Relaxed point defects in CuCd2AlS4 (I-4)

Each is one defect in a periodic cell, named by the atoms that it adds and removes. Nearby atoms may have rearranged, and its site needn't be the most stable one. Unless it was free, the lattice is the bulk crystal's, which may come from another functional.

One S vacancy (Al6Cd12Cu6S23, charge +2), relaxed in r2SCAN:
47
Lattice="2.8056 -8.4168 -5.4779 2.8056 8.4168 -5.4779 8.4168 -2.8056 5.4779" pbc="T T T"
Cd 5.646 -2.771 -8.122
S 9.585 -1.342 -6.864
S 7.221 1.406 -6.89
S 3.996 4.243 -6.853
S 7.288 -4.272 -6.807
S 3.981 -1.392 -6.831
Cd 5.647 0.008 -5.552
Cd 5.557 -5.633 -5.476
Cu 2.809 -2.818 -5.458
Cu 8.449 -2.751 -5.471
Cu 13.962 -2.848 -5.469
Cu 2.888 2.815 -5.454
S 6.993 3.999 -4.166
S 6.979 -7.211 -4.092
S 4.241 -3.98 -4.097
S 9.834 -3.959 -4.073
S 6.95 -1.636 -4.129
S 12.572 -1.621 -4.098
S 4.21 1.522 -4.091
S 9.8 1.634 -4.112
S 4.218 7.225 -4.101
Cd 8.747 -0.34 -3.061
Al 5.251 3.175 -3.134
Al 5.586 -8.397 -2.751
Cd 2.791 -5.595 -2.775
Cd 8.414 -5.614 -2.724
Al 5.617 -2.827 -2.734
Al 11.25 -2.8 -2.697
Cd 2.692 -0.024 -2.696
Al 11.214 2.773 -2.741
S 10.006 4.204 -1.464
S 10.057 -7.005 -1.391
S 6.8 -4.177 -1.382
S 4.475 -1.351 -1.446
S 10.094 -1.445 -1.304
S 1.133 1.42 -1.346
Cu 5.618 -5.618 -0.06
Cd 2.825 -2.711 -0.093
Cd 8.447 -8.385 -0.042
Cd 8.431 -2.857 0.004
Cd 8.785 3.078 0.345
Cu 5.325 -0.382 0.356
S 9.788 -4.473 1.389
S 7.107 -1.192 1.374
S 9.869 1.153 1.428
Cd 5.565 -2.747 2.718
Al 8.418 0.016 2.769

One S vacancy (Al6Cd12Cu6S23, charge -2), relaxed in r2SCAN:
47
Lattice="2.8056 -8.4168 -5.4779 2.8056 8.4168 -5.4779 8.4168 -2.8056 5.4779" pbc="T T T"
Cd 5.761 -2.869 -8.07
S 4.036 -1.365 -6.862
S 7.255 1.393 -6.873
S 3.979 4.303 -6.906
S 9.61 -1.382 -6.845
Cd 5.707 -5.585 -5.525
Cu 2.825 -2.787 -5.491
Cu 8.454 -2.881 -5.413
Cd 5.672 -0.016 -5.396
Cd 11.108 0.036 -5.337
S 4.06 1.669 -4.39
S 10.001 -4.084 -4.165
S 6.964 4.095 -4.235
S 7.047 -7.237 -4.071
S 4.29 -3.976 -4.105
S 12.62 -1.604 -4.092
S 7.113 -1.579 -4.048
S 9.743 1.659 -4.011
S 4.25 7.235 -4.048
Al 5.681 2.564 -3.043
Cd 8.541 -5.575 -2.764
Al 5.713 -2.77 -2.793
Cd 2.841 0.09 -2.841
Al 5.643 -8.41 -2.718
Cd 2.808 -5.585 -2.737
Al 11.213 -2.803 -2.747
Cd 8.411 5.514 -2.678
Cd 7.512 0.809 -2.356
S 9.923 -1.343 -1.637
S 4.522 -1.319 -1.456
S 6.845 -4.173 -1.419
S 4.662 3.993 -1.424
S 10.028 -7.097 -1.313
S 1.232 1.377 -1.301
S 10.004 4.127 -1.302
Cu 11.002 0.058 -0.19
Cd 2.806 -2.689 -0.099
Cd 8.533 -2.729 -0.124
Cd 8.228 2.237 -0.133
Cu 5.643 -5.566 -0.015
Cu 11.196 5.561 0.03
Cu 5.567 -0.263 0.257
S 9.799 -4.397 1.365
S 7.14 -1.278 1.48
S 9.917 1.151 1.582
Al 8.355 -5.549 2.715
Al 8.484 -0.017 2.83

One Al vacancy (Al5Cd12Cu6S24, charge -3), relaxed in r2SCAN:
47
Lattice="2.8056 -8.4168 -5.4779 2.8056 8.4168 -5.4779 8.4168 -2.8056 5.4779" pbc="T T T"
Al 8.411 -0.011 -8.218
Cd 5.702 -2.871 -8.106
Cd 5.613 2.809 -8.149
S 7.289 -4.235 -6.863
S 3.981 -1.377 -6.887
S 9.612 -1.376 -6.865
S 3.958 4.242 -6.85
S 7.249 1.358 -6.848
Cd 5.702 -5.528 -5.563
Cu 2.806 -2.8 -5.473
Cu 8.331 -2.801 -5.497
Cd 11.207 -0.001 -5.48
Cu 2.808 8.405 -5.471
Cd 5.51 0.083 -5.398
Cd 5.69 5.529 -5.405
S 6.978 -7.261 -4.104
S 4.219 -3.999 -4.072
S 9.872 -3.965 -4.142
S 6.969 -1.585 -4.093
S 12.607 -1.612 -4.081
S 9.847 1.624 -4.103
S 4.226 1.684 -4.099
S 6.988 3.926 -4.111
S 4.238 7.222 -4.096
Cd 8.441 -5.611 -2.837
Cd 2.879 0.091 -2.839
Cd 8.337 5.496 -2.832
Al 5.602 -2.767 -2.748
Al 11.211 -2.816 -2.748
Al 11.207 2.807 -2.732
Cd 8.287 0.103 -2.65
S 6.836 -4.172 -1.45
S 10.002 -1.422 -1.452
S 10.035 -7.04 -1.396
S 4.408 -1.428 -1.387
S 1.192 1.429 -1.351
S 6.729 1.441 -1.356
S 10.033 4.172 -1.368
Cd 8.36 2.696 -0.072
Cu 5.615 -5.526 -0.006
Cd 8.419 -2.786 -0.014
Cu 11.207 -0.081 0.009
Cu 5.687 -0.015 -0.001
S 9.778 -4.425 1.392
S 7.058 -1.22 1.445
S 9.806 1.191 1.411
Al 8.455 -0.01 2.749

One interstitial S atom (Al6Cd12Cu6S25, charge -2), loosely relaxed in r2SCAN:
49
Lattice="2.8056 -8.4168 -5.4779 2.8056 8.4168 -5.4779 8.4168 -2.8056 5.4779" pbc="T T T"
Cd 5.557 -2.858 -8.373
S 9.443 -1.31 -7.107
S 7.218 -4.263 -6.968
S 4.013 -1.552 -6.779
S 7.318 1.367 -6.803
S 4.032 4.278 -6.83
Cu 8.236 -2.754 -5.661
Cd 5.543 -5.562 -5.573
Cd 5.669 -0.109 -5.556
Cu 2.977 2.652 -5.541
Cu 8.542 2.723 -5.406
Cd 11.111 -0.614 -5.099
S 10.254 -3.024 -4.675
S 6.871 -7.176 -4.17
S 4.179 7.208 -4.243
S 4.306 -3.94 -4.051
S 7.031 -1.641 -4.051
S 4.36 1.527 -4.125
S 7.064 3.965 -4.088
S 9.913 1.52 -4.023
S 13.034 -1.735 -3.726
S 10.266 -5.789 -3.348
Al 5.481 -8.375 -2.903
Al 11.349 -2.952 -2.755
Al 5.665 2.773 -2.774
Al 5.639 -2.761 -2.692
Cd 8.49 -0.082 -2.65
Cd 2.74 0.136 -2.704
Cd 2.954 -5.483 -2.602
Cd 8.103 -6.018 -2.209
S 1.09 1.628 -1.522
S 10.098 4.26 -1.47
S 10.148 -1.558 -1.371
S 4.408 -1.367 -1.403
S 6.83 1.413 -1.424
S 6.786 -4.079 -1.245
S 9.823 -7.443 -0.83
Cd 8.473 2.889 -0.103
Cd 2.894 -2.808 0.034
Cu 5.577 0.068 -0.011
Cu 11.118 -5.756 0.053
Cd 8.452 -2.686 0.127
S 9.978 1.038 1.21
S 9.828 -4.4 1.408
S 7.015 -1.038 1.389
Al 8.456 -5.61 2.732
Cd 5.611 -2.689 2.736
Al 8.21 0.501 2.678
Cu 8.47 -2.66 5.368

One interstitial S atom (Al6Cd12Cu6S25, charge -1, atomic moments summing to 0.7 μB), loosely relaxed in r2SCAN:
49
Lattice="2.8056 -8.4168 -5.4779 2.8056 8.4168 -5.4779 8.4168 -2.8056 5.4779" pbc="T T T"
Cd 5.573 -2.845 -8.331
S 9.516 -1.35 -7.028
S 7.214 -4.242 -6.932
S 4.04 4.254 -6.862
S 4.039 -1.491 -6.789
S 7.286 1.363 -6.824
Cu 8.271 -2.732 -5.605
Cu 2.954 2.668 -5.559
Cd 5.564 -5.582 -5.545
Cd 5.661 -0.076 -5.5
Cu 8.507 2.729 -5.429
Cd 11.075 -0.486 -5.189
S 10.196 -3.359 -4.656
S 4.193 7.216 -4.193
S 6.886 -7.21 -4.136
S 4.317 -3.95 -4.051
S 9.893 1.542 -4.051
S 4.337 1.568 -4.115
S 7.044 3.981 -4.087
S 7.039 -1.627 -4.035
S 12.876 -1.688 -3.89
S 10.234 -5.743 -3.252
Al 5.514 -8.4 -2.843
Al 11.324 -2.952 -2.769
Al 5.651 2.802 -2.756
Cd 2.92 -5.534 -2.675
Al 5.628 -2.751 -2.686
Cd 2.749 0.125 -2.716
Cd 8.46 -0.028 -2.643
Cd 8.029 -5.972 -2.212
S 1.116 1.612 -1.508
S 10.13 4.226 -1.471
S 10.131 -1.537 -1.423
S 4.404 -1.352 -1.399
S 6.809 1.435 -1.394
S 6.762 -4.054 -1.223
S 9.896 -7.359 -0.892
Cu 0.075 0.108 -0.113
Cd 8.527 2.802 -0.106
Cd 2.871 -2.803 0.006
Cu 5.582 0.057 0.004
Cu 11.18 -5.719 0.061
Cd 8.471 -2.681 0.105
S 9.976 1.063 1.225
S 9.84 -4.394 1.385
S 7.032 -1.04 1.391
Al 8.481 -5.616 2.706
Cd 5.665 -2.742 2.712
Al 8.268 0.425 2.685

One interstitial Cd atom (Al6Cd13Cu6S24, charge +1, atomic moments summing to 0.6 μB), relaxed in r2SCAN:
49
Lattice="2.8056 -8.4168 -5.4779 2.8056 8.4168 -5.4779 8.4168 -2.8056 5.4779" pbc="T T T"
Cd 5.762 -2.802 -8.2
S 9.572 -1.388 -6.916
S 7.258 1.42 -6.906
S 4.009 4.264 -6.896
S 7.236 -4.271 -6.815
S 4.06 -1.211 -6.771
Cu 8.31 -2.712 -5.563
Cu 2.93 2.786 -5.554
Cd 5.583 -5.66 -5.491
Cu 14.002 -2.832 -5.462
Cu 8.395 2.817 -5.48
Cd 5.762 0.136 -5.359
Cd 11.052 -0.104 -5.347
S 6.987 -7.27 -4.129
S 4.27 -3.975 -4.137
S 9.756 -3.763 -4.109
S 7.001 -1.605 -4.069
S 12.637 -1.602 -4.094
S 4.228 1.639 -4.079
S 9.798 1.654 -4.081
S 6.963 3.981 -4.101
S 4.236 7.243 -4.119
Cd 11.189 -5.62 -2.85
Al 5.599 -8.405 -2.761
Cd 2.828 -5.562 -2.77
Cd 8.265 -5.606 -2.756
Cd 2.825 -0.054 -2.792
Al 5.607 -2.793 -2.748
Al 11.229 -2.651 -2.714
Cd 8.399 0.025 -2.712
Al 5.601 2.816 -2.738
S 6.758 -4.165 -1.365
S 4.436 -1.428 -1.396
S 1.215 1.313 -1.367
S 6.749 1.418 -1.384
S 10.057 4.203 -1.418
S 9.981 -7.266 -1.293
S 10.026 -1.359 -1.349
Cd 8.41 2.819 -0.163
Cu 11.228 -5.648 -0.034
Cd 2.82 -2.793 -0.017
Cd 8.425 -2.817 -0.029
Cu 5.612 -0.027 -0.004
S 9.795 -4.457 1.325
S 7.027 -1.224 1.35
S 9.897 1.006 1.408
Al 8.423 -5.602 2.708
Cd 5.594 -2.82 2.707
Al 8.433 -0.19 2.753

One interstitial Al atom (Al7Cd12Cu6S24, charge +3), relaxed in r2SCAN:
49
Lattice="2.8056 -8.4168 -5.4779 2.8056 8.4168 -5.4779 8.4168 -2.8056 5.4779" pbc="T T T"
Cd 6.008 -2.804 -8.173
S 4.072 -1.359 -6.861
S 9.618 -1.391 -6.908
S 7.229 1.388 -6.906
S 4.008 4.316 -6.883
S 7.273 -4.386 -6.766
Cu 8.132 -2.601 -5.77
Cu 3.187 2.591 -5.784
Cd 5.53 -5.683 -5.465
Cu 2.803 -2.818 -5.454
Cu 14.001 -2.801 -5.471
Cu 8.346 2.808 -5.499
Cd 11.031 -0.075 -5.316
Cd 5.808 0.106 -5.302
S 6.973 -7.301 -4.159
S 4.248 7.276 -4.155
S 4.249 -3.981 -4.131
S 7.064 -1.667 -4.067
S 12.62 -1.587 -4.11
S 4.204 1.608 -4.085
S 9.79 1.685 -4.103
S 6.954 3.982 -4.111
S 10.007 -4.209 -3.86
Al 5.606 -8.416 -2.758
Al 5.582 -2.782 -2.754
Cd 2.776 -0.045 -2.767
Al 5.631 2.777 -2.764
Cd 8.03 -5.625 -2.716
Cd 2.811 -5.548 -2.736
Al 11.285 -2.659 -2.688
Cd 8.436 0.026 -2.744
Al 11.231 -5.61 -2.593
S 9.959 -7.055 -1.401
S 4.43 -1.393 -1.426
S 10.031 -1.389 -1.36
S 1.162 1.37 -1.395
S 6.763 1.366 -1.405
S 10.075 4.242 -1.427
S 6.706 -4.114 -1.32
Cd 8.431 2.803 -0.328
Cd 2.857 -2.768 -0.031
Cd 8.412 -2.807 -0.007
Cu 5.605 -0.036 -0.023
S 9.783 -4.432 1.327
S 7.025 -1.186 1.343
S 9.653 1.414 1.621
Al 8.414 -5.588 2.698
Cd 5.609 -2.831 2.665
Al 8.361 -0.145 2.767

S in place of one Cu atom (Al6Cd12Cu5S25, charge +1), loosely relaxed in r2SCAN:
48
Lattice="2.8056 -8.4168 -5.4779 2.8056 8.4168 -5.4779 8.4168 -2.8056 5.4779" pbc="T T T"
S 6.983 -1.191 -9.284
Cd 5.414 -3.049 -8.123
S 7.25 -4.227 -6.88
S 3.915 4.28 -6.85
S 3.986 -1.435 -6.819
S 9.65 -1.426 -6.842
S 7.269 1.388 -6.767
Cd 5.618 -5.636 -5.499
Cu 8.421 -2.822 -5.468
Cd 5.62 -0.029 -5.471
S 3.161 -8.013 -4.788
S 9.857 1.546 -4.156
S 4.227 1.632 -4.178
S 6.918 4.04 -4.152
S 6.979 -7.261 -4.098
S 4.253 -4.003 -4.112
S 9.856 -4.031 -4.132
S 6.988 -1.653 -4.107
S 12.637 -1.546 -3.778
Cd 2.824 -0.064 -2.901
Cd 8.411 -5.624 -2.75
Cd 8.388 -0.006 -2.773
Al 5.58 2.807 -2.799
Al 11.148 -2.95 -2.667
Al 5.613 -2.812 -2.745
Al 5.708 -8.343 -2.598
Cd 2.947 -5.424 -2.509
S 1.319 1.523 -1.634
S 6.742 1.42 -1.451
S 10.013 4.176 -1.507
S 10.064 -7.083 -1.439
S 6.785 -4.196 -1.397
S 10.033 -1.451 -1.436
S 4.389 -1.427 -1.418
Cd 8.399 2.838 -0.174
Cd 8.475 -8.439 -0.057
Cd 2.74 -2.76 -0.065
Cu 5.57 0.005 -0.058
Cu 11.2 -0.03 -0.056
Cu 11.211 -5.691 -0.012
Cd 8.408 -2.814 -0.022
Cu 5.628 -5.561 0.056
S 9.726 1.184 1.222
S 9.77 -4.49 1.304
S 6.998 -1.179 1.288
Al 8.391 0.002 2.599
Al 8.358 -5.614 2.67
Cd 5.631 -2.825 2.654

S in place of one Al atom (Al5Cd12Cu6S25, charge +1), loosely relaxed in r2SCAN:
48
Lattice="2.8056 -8.4168 -5.4779 2.8056 8.4168 -5.4779 8.4168 -2.8056 5.4779" pbc="T T T"
Cd 5.657 -2.828 -8.215
Al 8.409 -0.054 -8.182
Cd 5.593 2.818 -8.188
S 3.988 -1.418 -6.886
S 9.611 -1.428 -6.854
S 7.247 1.366 -6.883
S 3.967 4.265 -6.873
S 7.284 -4.325 -6.61
Cd 5.563 0.043 -5.52
Cd 11.219 -0.032 -5.458
Cu 2.814 8.391 -5.457
Cu 8.408 -2.773 -5.418
Cd 5.475 -5.763 -5.33
S 4.059 1.569 -4.286
S 7.176 4.09 -4.3
S 4.212 -3.974 -4.1
S 9.85 -3.977 -4.064
S 6.953 -1.589 -4.129
S 12.625 -1.632 -4.085
S 9.824 1.625 -4.117
S 4.247 7.194 -4.088
S 6.99 -7.299 -4.048
Cd 8.455 -5.66 -2.751
Al 5.598 -2.788 -2.765
Cd 2.786 -0.002 -2.845
Cd 8.341 0.072 -2.798
Al 11.247 -2.794 -2.731
S 5.62 2.853 -2.372
S 6.833 -4.169 -1.476
S 9.968 -1.408 -1.466
S 10.039 -7.069 -1.367
S 4.439 -1.37 -1.45
S 1.176 1.385 -1.403
S 10.049 4.216 -1.419
S 6.745 1.503 -1.163
Cu 5.672 -5.557 -0.11
Cu 11.152 -0.052 -0.109
Cu 11.211 -5.615 -0.013
Cd 2.841 -2.796 -0.042
Cd 8.419 -2.819 -0.024
Cu 5.605 -0.045 0.018
Cd 8.559 2.915 0.109
S 9.761 -4.458 1.34
S 7.096 -1.147 1.35
S 9.837 1.174 1.41
Al 8.401 -5.607 2.716
Cd 5.626 -2.785 2.665
Al 8.436 0.007 2.759

Cu in place of one S atom (Al6Cd12Cu7S23, charge +3), loosely relaxed in r2SCAN:
48
Lattice="2.8056 -8.4168 -5.4779 2.8056 8.4168 -5.4779 8.4168 -2.8056 5.4779" pbc="T T T"
Cd 5.674 -2.775 -8.135
S 7.283 1.477 -6.915
S 7.302 -4.219 -6.758
S 3.974 -1.421 -6.848
S 9.603 -1.296 -6.842
S 4.012 4.229 -6.84
Cd 5.649 0.059 -5.8
Cd 5.599 -5.627 -5.457
Cu 13.959 -2.829 -5.454
Cu 8.494 -2.699 -5.466
Cu 2.841 -2.82 -5.433
S 7.024 -7.206 -4.103
S 4.274 -3.978 -4.09
S 9.814 -3.938 -4.071
S 12.569 -1.615 -4.081
S 9.806 1.641 -4.078
S 7.029 4.049 -4.13
S 4.22 7.273 -4.077
S 6.913 -1.564 -4.048
S 4.239 1.584 -4.034
Cu 5.337 -0.138 -3.137
Cd 8.804 -0.322 -3.002
Al 5.334 3.214 -3.04
Al 5.628 -8.37 -2.755
Cd 2.795 -5.58 -2.803
Cd 8.45 -5.625 -2.717
Al 5.645 -2.913 -2.683
Al 11.248 -2.807 -2.703
Al 11.215 2.772 -2.709
Cd 2.562 -0.035 -2.647
S 10.083 -6.991 -1.368
S 4.489 -1.398 -1.401
S 10.025 4.211 -1.434
S 6.84 -4.221 -1.342
S 10.098 -1.5 -1.266
S 1.131 1.458 -1.297
Cd 8.467 -8.353 -0.019
Cu 5.62 -5.599 0.001
Cd 2.753 -2.731 -0.011
Cu 11.217 0.034 -0.038
Cd 8.425 -2.877 0.057
Cu 5.378 -0.365 0.349
Cd 8.78 3.089 0.363
S 9.803 -4.506 1.404
S 7.132 -1.183 1.397
S 9.891 1.16 1.443
Cd 5.599 -2.711 2.771
Al 8.433 0.037 2.786

Cu in place of one S atom (Al6Cd12Cu7S23, charge -1), relaxed in r2SCAN:
48
Lattice="2.8056 -8.4168 -5.4779 2.8056 8.4168 -5.4779 8.4168 -2.8056 5.4779" pbc="T T T"
Al 8.434 -0.004 -8.182
Cd 5.684 -2.854 -8.12
S 7.379 -4.317 -6.864
S 4.013 -1.366 -6.882
S 7.243 1.376 -6.858
S 3.973 4.308 -6.94
S 9.604 -1.385 -6.834
Cu 2.853 -8.417 -5.452
Cd 5.693 -5.607 -5.521
Cu 2.844 -2.8 -5.494
Cu 8.402 -2.786 -5.393
Cd 5.606 0.009 -5.419
Cd 11.175 0.008 -5.396
Cd 5.552 5.523 -5.397
S 4.03 1.779 -4.492
S 9.931 -4.063 -4.193
S 7.022 -7.246 -4.062
S 4.277 -4.011 -4.117
S 12.634 -1.623 -4.103
S 9.862 1.701 -4.09
S 6.961 3.91 -4.064
S 4.256 7.223 -4.056
S 7.028 -1.521 -3.984
Cd 2.903 0.162 -2.866
Al 5.495 2.535 -2.867
Cd 8.531 -5.61 -2.754
Al 5.693 -2.856 -2.782
Al 11.223 -2.824 -2.793
Cd 2.811 -5.604 -2.73
Cd 8.399 5.54 -2.698
Cu 5.672 0.275 -2.223
Cd 8.251 0.736 -2.198
S 9.915 -1.4 -1.643
S 6.846 -4.22 -1.407
S 4.444 -1.504 -1.395
S 1.25 1.404 -1.36
S 10.096 4.235 -1.362
S 10.054 -7.085 -1.334
Cu 10.939 0.12 -0.269
Cd 8.337 2.554 -0.199
Cd 8.507 -2.771 -0.106
Cu 5.615 -5.589 -0.009
Cu 5.468 -0.319 0.275
S 9.877 -4.354 1.35
S 7.127 -1.258 1.433
S 9.835 1.203 1.486
Al 8.437 -5.487 2.683
Al 8.473 -0.004 2.787

Cu in place of one S atom (Al6Cd12Cu7S23, charge -3), loosely relaxed in r2SCAN:
48
Lattice="2.8056 -8.4168 -5.4779 2.8056 8.4168 -5.4779 8.4168 -2.8056 5.4779" pbc="T T T"
Cd 5.318 -2.611 -8.472
S 7.115 -3.684 -7.088
S 3.962 4.162 -6.977
S 7.319 1.379 -6.913
S 3.906 -1.278 -6.849
S 9.666 -1.328 -6.808
Cd 6.089 -5.698 -5.815
Cd 5.634 0.048 -5.483
Cu 2.88 -2.875 -5.39
Cu 8.386 -2.705 -5.402
Cd 5.44 5.477 -5.433
S 4.327 1.894 -4.352
S 4.463 -4.199 -4.283
S 9.885 -3.967 -4.18
S 4.277 7.34 -4.166
S 7.244 -7.403 -4.079
S 12.592 -1.59 -4.11
S 7.038 4.046 -4.103
S 6.963 -1.54 -4.017
S 9.777 1.639 -3.98
Al 5.711 -8.429 -2.762
Cd 2.902 -5.586 -2.818
Cd 8.591 -5.639 -2.787
Al 5.679 -2.967 -2.838
Al 11.143 -2.735 -2.771
Al 5.51 3.081 -2.659
Cd 8.44 5.521 -2.58
Cd 3.664 0.508 -2.262
Cd 7.583 -0.112 -1.778
S 9.927 -1.389 -1.467
S 10.124 -7.087 -1.359
S 6.929 -4.256 -1.432
S 4.352 -1.849 -1.416
S 1.275 1.412 -1.428
S 10.103 4.086 -1.301
Cu 5.742 1.509 -1
Cd 7.956 2.69 -0.676
Cu 11.051 0.052 -0.089
Cu 5.685 -5.59 0.01
Cd 8.637 -2.966 0.047
Cu 5.671 -0.619 0.048
Cd 8.377 -8.274 0.1
S 9.606 1.252 1.245
S 10.012 -4.428 1.522
S 7.164 -1.432 1.518
Al 8.461 -5.579 2.66
Al 8.499 -0.04 2.727
Cu 8.396 -2.722 5.403

Cu in place of one S atom (Al6Cd12Cu7S23, charge +2, atomic moments summing to 0.6 μB), loosely relaxed in r2SCAN:
48
Lattice="2.8056 -8.4168 -5.4779 2.8056 8.4168 -5.4779 8.4168 -2.8056 5.4779" pbc="T T T"
Cd 5.738 -2.839 -8.113
S 3.971 -1.403 -6.907
S 9.593 -1.356 -6.86
S 7.269 1.416 -6.885
S 4.024 4.245 -6.856
S 7.363 -4.329 -6.794
Cd 5.623 -0.003 -5.654
Cd 5.611 -5.639 -5.487
Cu 13.99 -2.837 -5.455
Cu 8.412 -2.741 -5.466
Cd 11.2 0.007 -5.448
Cd 5.601 5.625 -5.434
S 7.015 -7.244 -4.118
S 4.243 -3.99 -4.138
S 9.815 -3.958 -4.081
S 12.593 -1.619 -4.09
S 6.964 -1.544 -4.055
S 4.217 1.57 -4.109
S 9.813 1.638 -4.067
S 7.025 3.981 -4.11
S 4.229 7.239 -4.081
Cd 2.822 -5.604 -2.773
Al 5.623 -2.859 -2.779
Cd 2.613 0.007 -2.769
Al 5.644 2.787 -2.808
Al 5.624 -8.401 -2.747
Cd 8.421 -5.632 -2.731
Al 11.211 -2.765 -2.731
Cu 5.727 0.301 -2.659
Al 11.231 2.788 -2.741
Cd 8.362 0.174 -2.602
S 4.439 -1.38 -1.482
S 10.023 -7.04 -1.371
S 6.793 -4.189 -1.403
S 10.003 -1.401 -1.382
S 10.042 4.203 -1.429
S 1.135 1.431 -1.339
Cu 11.193 0.018 -0.075
Cu 5.641 -5.594 -0.013
Cu 11.238 -5.626 -0.037
Cd 8.42 -2.846 -0.025
Cu 5.451 -0.273 0.156
Cd 8.761 3.057 0.342
S 9.788 -4.486 1.342
S 7.097 -1.185 1.364
S 9.883 1.147 1.45
Cd 5.594 -2.762 2.737
Al 8.404 0.015 2.774

Cu in place of one S atom (Al6Cd12Cu7S23, charge -2, atomic moments summing to 0.5 μB), relaxed in r2SCAN:
48
Lattice="2.8056 -8.4168 -5.4779 2.8056 8.4168 -5.4779 8.4168 -2.8056 5.4779" pbc="T T T"
Cd 5.389 -2.593 -8.421
S 7.141 -3.765 -7.042
S 3.979 4.194 -6.965
S 3.898 -1.281 -6.863
S 9.675 -1.315 -6.858
S 7.332 1.382 -6.947
Cd 5.984 -5.647 -5.733
Cd 5.653 0.032 -5.531
Cd 5.516 5.48 -5.454
Cu 2.859 -2.843 -5.389
Cu 8.404 -2.67 -5.42
Cd 11.17 0.129 -5.376
S 4.253 1.841 -4.435
S 4.429 -4.124 -4.226
S 9.877 -3.991 -4.222
S 4.303 7.316 -4.186
S 7.257 -7.354 -4.141
S 12.599 -1.601 -4.128
S 7.002 3.969 -4.063
S 6.997 -1.501 -4.004
S 9.765 1.619 -3.965
Al 5.721 -8.417 -2.806
Cd 2.878 -5.594 -2.818
Cd 8.581 -5.615 -2.765
Al 5.709 -2.921 -2.81
Al 11.147 -2.749 -2.809
Al 5.387 2.969 -2.743
Cd 8.427 5.506 -2.615
Cd 3.541 0.516 -2.348
Cd 7.683 0.035 -1.9
S 9.901 -1.398 -1.519
S 6.913 -4.246 -1.403
S 4.425 -1.723 -1.388
S 1.268 1.419 -1.376
S 10.11 -7.073 -1.343
S 10.046 4.068 -1.3
Cu 5.684 1.48 -0.994
Cd 8.05 2.531 -0.459
Cu 11.023 0.059 -0.166
Cu 5.676 -5.619 0.025
Cd 8.662 -2.966 0.031
Cu 5.712 -0.651 0.119
S 9.686 1.235 1.308
S 7.22 -1.421 1.533
S 10.002 -4.405 1.551
Al 8.444 -5.574 2.672
Al 8.512 -0.016 2.769
Cu 8.383 -2.776 5.406

Cu in place of one Al atom (Al5Cd12Cu7S24, charge -2), relaxed in r2SCAN:
48
Lattice="2.8056 -8.4168 -5.4779 2.8056 8.4168 -5.4779 8.4168 -2.8056 5.4779" pbc="T T T"
Al 8.413 -0.014 -8.215
Cd 5.61 2.805 -8.168
Cd 5.677 -2.85 -8.139
S 3.977 -1.388 -6.881
S 9.611 -1.382 -6.865
S 7.245 1.358 -6.853
S 3.967 4.246 -6.857
S 7.252 -4.221 -6.826
Cd 5.656 -5.559 -5.522
Cu 8.377 -2.795 -5.481
Cd 11.214 -0.004 -5.482
Cu 2.805 8.408 -5.473
Cd 5.546 0.037 -5.435
Cd 5.662 5.571 -5.441
S 6.977 -7.252 -4.095
S 4.217 -3.99 -4.069
S 9.865 -3.974 -4.126
S 6.98 -1.597 -4.093
S 12.605 -1.618 -4.085
S 4.211 1.64 -4.131
S 9.844 1.618 -4.101
S 7.01 3.966 -4.139
S 4.233 7.225 -4.094
Cd 8.436 -5.612 -2.803
Cd 2.849 0.055 -2.815
Cd 8.37 5.54 -2.81
Al 5.608 -2.775 -2.745
Al 11.218 -2.816 -2.745
Cd 8.334 0.066 -2.673
Cu 5.613 2.802 -2.747
Al 11.205 2.807 -2.737
S 10.04 -7.044 -1.394
S 6.824 -4.174 -1.432
S 4.42 -1.417 -1.391
S 10.023 -1.427 -1.43
S 1.192 1.423 -1.362
S 10.034 4.179 -1.375
S 6.768 1.42 -1.333
Cu 5.626 -5.573 -0.019
Cu 11.218 -5.612 0.006
Cd 8.42 -2.792 -0.015
Cu 5.64 -0.014 0.016
Cu 11.21 -0.037 -0.007
Cd 8.394 2.734 -0.036
S 9.775 -4.432 1.383
S 7.061 -1.203 1.419
S 9.817 1.183 1.411
Al 8.448 -0.009 2.746

Cu in place of one Al atom (Al5Cd12Cu7S24, charge -1, atomic moments summing to 0.9 μB), relaxed in r2SCAN:
48
Lattice="2.8056 -8.4168 -5.4779 2.8056 8.4168 -5.4779 8.4168 -2.8056 5.4779" pbc="T T T"
Cd 5.682 -2.856 -8.153
Al 8.409 -0.02 -8.211
Cd 5.613 2.809 -8.185
S 3.985 -1.397 -6.883
S 9.608 -1.388 -6.864
S 7.244 1.364 -6.855
S 3.971 4.244 -6.859
S 7.271 -4.24 -6.802
Cd 5.642 -5.586 -5.503
Cu 8.378 -2.802 -5.464
Cd 5.553 0.032 -5.467
Cd 11.215 -0.007 -5.481
Cu 2.808 8.402 -5.466
S 6.977 -7.261 -4.088
S 4.224 -3.99 -4.085
S 9.864 -3.974 -4.109
S 6.981 -1.595 -4.101
S 12.608 -1.619 -4.087
S 4.202 1.624 -4.13
S 9.837 1.622 -4.1
S 7.015 3.977 -4.141
S 4.235 7.215 -4.095
Cd 8.432 -5.619 -2.788
Al 5.606 -2.783 -2.751
Cd 2.828 0.039 -2.798
Cu 5.605 2.812 -2.757
Cd 8.38 5.554 -2.798
Al 11.228 -2.808 -2.741
Cd 8.337 0.07 -2.693
Al 11.207 2.81 -2.737
S 10.039 -7.044 -1.389
S 6.818 -4.174 -1.43
S 4.428 -1.412 -1.395
S 10.02 -1.418 -1.423
S 1.184 1.42 -1.366
S 10.035 4.184 -1.377
S 6.747 1.441 -1.329
Cu 5.626 -5.572 -0.017
Cu 11.217 -5.608 0.006
Cd 2.851 -2.835 0.014
Cd 8.422 -2.801 -0.016
Cu 5.656 -0.004 0.019
Cu 11.211 -0.032 0.003
Cd 8.4 2.764 -0.028
S 9.778 -4.435 1.382
S 7.06 -1.194 1.405
S 9.814 1.186 1.401
Al 8.442 -0.004 2.75
